Relaxed structures: Pnma SrZnO2(001) on P63/mmc InGaO3(10-10)

2 cells of SrZnO2(001) on 1 of InGaO3(10-10), with [010] along [1-210]; the film is strained by +3.8% and −0.3% in the plane and −1.0% along its normal. The learned potential PET-MAD placed the film on the substrate, for up to three pairs of terminations. DFT then relaxed up to 6 Å on each side of the interface, with the rest of the substrate held and the rest of the film rigid, and the same atoms of each slab alone.

The interface (14 Ga, 14 In, 74 O, 16 Sr and 16 Zn atoms), relaxed in r2SCAN+rVV10:
134
Lattice="3.3215 0 0 0 12.0271 0 0 0 56" pbc="T T F"
O 1.665 1.183 7.199
O 1.665 4.82 7.192
Ga 1.663 3.003 7.542
In 0.003 0.187 8.238
In 0.003 5.812 8.235
O 3.321 9.025 8.33
O 0.002 3.008 8.429
O 1.663 6.902 9.061
Ga 1.66 9.018 9.084
O 1.664 11.135 9.068
O 0.002 1.067 10.24
O 0.001 4.945 10.239
Ga 0 3.006 10.318
In 1.662 6.059 11.108
O 1.66 9.018 11.054
In 1.662 11.98 11.11
O 1.661 3.007 11.173
Ga 0 9.019 12.037
O 0.001 7.069 12.07
O 0.001 10.968 12.071
O 1.661 1.052 13.038
Ga 1.661 3.007 13.038
O 1.661 4.962 13.038
In 0 0 13.996
O 0 3.007 13.996
In 0 6.014 13.996
O 0 9.02 13.996
O 1.661 7.065 14.955
Ga 1.661 9.02 14.955
O 1.661 10.976 14.955
O 0 1.052 15.914
Ga 0 3.007 15.914
O 0 4.962 15.914
In 1.661 0 16.873
O 1.661 3.007 16.873
In 1.661 6.014 16.873
O 1.661 9.02 16.873
O 0 7.065 17.832
Ga 0 9.02 17.832
O 0 10.976 17.832
O 1.661 1.052 18.791
Ga 1.661 3.007 18.791
O 1.661 4.962 18.791
In 0 0 19.749
O 0 3.007 19.749
In 0 6.014 19.749
O 0 9.02 19.749
O 1.661 7.065 20.708
Ga 1.661 9.02 20.708
O 1.661 10.976 20.708
O 3.303 4.939 21.636
O 3.319 0.99 21.716
Ga 3.312 2.974 21.689
O 1.649 2.903 22.639
In 1.632 6.039 22.561
O 1.749 9.056 22.595
In 1.663 12.003 22.713
Ga 0.122 8.992 23.525
O 3.269 7.053 23.58
O 3.321 10.961 23.757
O 1.608 4.965 24.326
Ga 1.623 3.02 24.596
O 1.657 1.068 24.702
In 3.242 5.663 25.424
O 0.523 8.785 25.384
O 3.278 3.298 25.499
In 0.026 0.159 25.739
Ga 2.176 9.12 26.241
O 1.809 10.882 26.642
O 1.441 5.808 26.895
O 3.205 1.124 27.627
O 2.762 8.277 27.769
Zn 1.151 7.315 28.316
Sr 3.038 4.422 28.47
Zn 1.532 1.408 28.553
Sr 3.109 10.581 28.877
O 1.423 3.036 29.784
O 1.273 6.005 29.755
O 1.461 0.048 30.011
O 1.329 9.083 30.134
Zn 1.36 4.541 31.163
Sr 2.979 7.5 31.171
Sr 3.095 1.476 31.267
Zn 1.409 10.531 31.394
O 3.021 4.823 32.181
O 3.064 10.967 32.349
O 1.39 1.762 33.173
O 1.39 7.776 33.173
Zn 3.051 2.114 34.189
Sr 1.39 5.208 34.203
Zn 3.051 8.128 34.189
Sr 1.39 11.221 34.203
O 3.051 3.626 35.437
O 3.051 9.639 35.437
O 3.05 0.619 35.613
O 3.05 6.632 35.613
Sr 1.39 2.203 36.846
Sr 1.39 8.216 36.846
Zn 3.051 5.121 36.861
Zn 3.051 11.134 36.861
O 1.39 4.765 37.876
O 1.39 10.779 37.876
O 3.051 1.879 38.775
O 3.051 7.892 38.775
Zn 1.391 1.525 39.791
Sr 3.052 4.444 39.807
Zn 1.391 7.539 39.791
Sr 3.052 10.458 39.807
O 1.391 0.011 41.034
O 1.391 6.025 41.034
O 1.392 3.018 41.222
O 1.392 9.031 41.222
Sr 3.051 1.435 42.45
Sr 3.051 7.449 42.45
Zn 1.391 4.532 42.463
Zn 1.391 10.546 42.463
O 3.051 4.89 43.479
O 3.051 10.904 43.479
O 1.391 1.7 44.365
O 1.391 7.714 44.365
Zn 3.051 2.15 45.328
Zn 3.051 8.164 45.328
Sr 1.39 5.301 45.466
Sr 1.39 11.314 45.466
O 3.05 3.686 46.495
O 3.05 9.7 46.495
O 3.047 0.806 46.923
O 3.047 6.819 46.923
Sr 1.389 2.483 47.871
Sr 1.389 8.496 47.871
Zn 3.053 5.308 48.203
Zn 3.053 11.321 48.203
O 1.391 4.728 48.82
O 1.391 10.742 48.82

The strained slab of Pnma SrZnO2(001) alone (32 O, 16 Sr and 16 Zn atoms), relaxed in r2SCAN+rVV10:
64
Lattice="3.3215 0 0 0 12.0271 0 0 0 34.56" pbc="T T F"
O 3.045 1.925 6.778
O 3.045 7.938 6.779
Zn 1.385 1.343 7.409
Zn 1.385 7.356 7.409
Sr 3.045 4.155 7.733
Sr 3.045 10.169 7.733
O 1.384 5.825 8.676
O 1.384 11.839 8.676
O 1.384 2.942 9.106
O 1.384 8.956 9.106
Sr 3.045 1.33 10.153
Sr 3.045 7.344 10.153
Zn 1.385 4.472 10.283
Zn 1.384 10.485 10.283
O 3.045 4.936 11.236
O 3.045 10.95 11.236
O 1.385 1.74 12.128
O 1.385 7.753 12.128
Zn 3.046 2.092 13.144
Zn 3.046 8.105 13.144
Sr 1.384 5.186 13.158
Sr 1.384 11.199 13.158
O 3.045 3.603 14.392
O 3.045 9.617 14.392
O 3.045 0.596 14.568
O 3.045 6.61 14.568
Sr 1.385 2.181 15.801
Zn 3.045 5.098 15.816
Sr 1.385 8.194 15.801
Zn 3.045 11.112 15.816
O 1.385 4.743 16.831
O 1.385 10.756 16.831
O 3.046 1.856 17.73
O 3.046 7.87 17.73
Zn 1.385 1.503 18.747
Zn 1.385 7.516 18.747
Sr 3.046 4.422 18.762
Sr 3.046 10.435 18.762
O 1.385 6.002 19.99
O 1.385 12.016 19.99
O 1.386 2.995 20.177
O 1.386 9.009 20.177
Sr 3.046 1.413 21.405
Zn 1.385 4.51 21.418
Sr 3.046 7.427 21.405
Zn 1.385 10.523 21.418
O 3.046 4.868 22.434
O 3.046 10.881 22.434
O 1.385 1.678 23.32
O 1.385 7.691 23.32
Zn 3.045 2.128 24.283
Zn 3.045 8.142 24.283
Sr 1.384 5.279 24.421
Sr 1.384 11.292 24.421
O 3.044 3.664 25.451
O 3.044 9.677 25.451
O 3.042 0.783 25.878
O 3.042 6.797 25.878
Sr 1.383 2.461 26.826
Sr 1.383 8.474 26.826
Zn 3.047 5.285 27.158
Zn 3.047 11.299 27.158
O 1.386 4.706 27.775
O 1.386 10.719 27.775
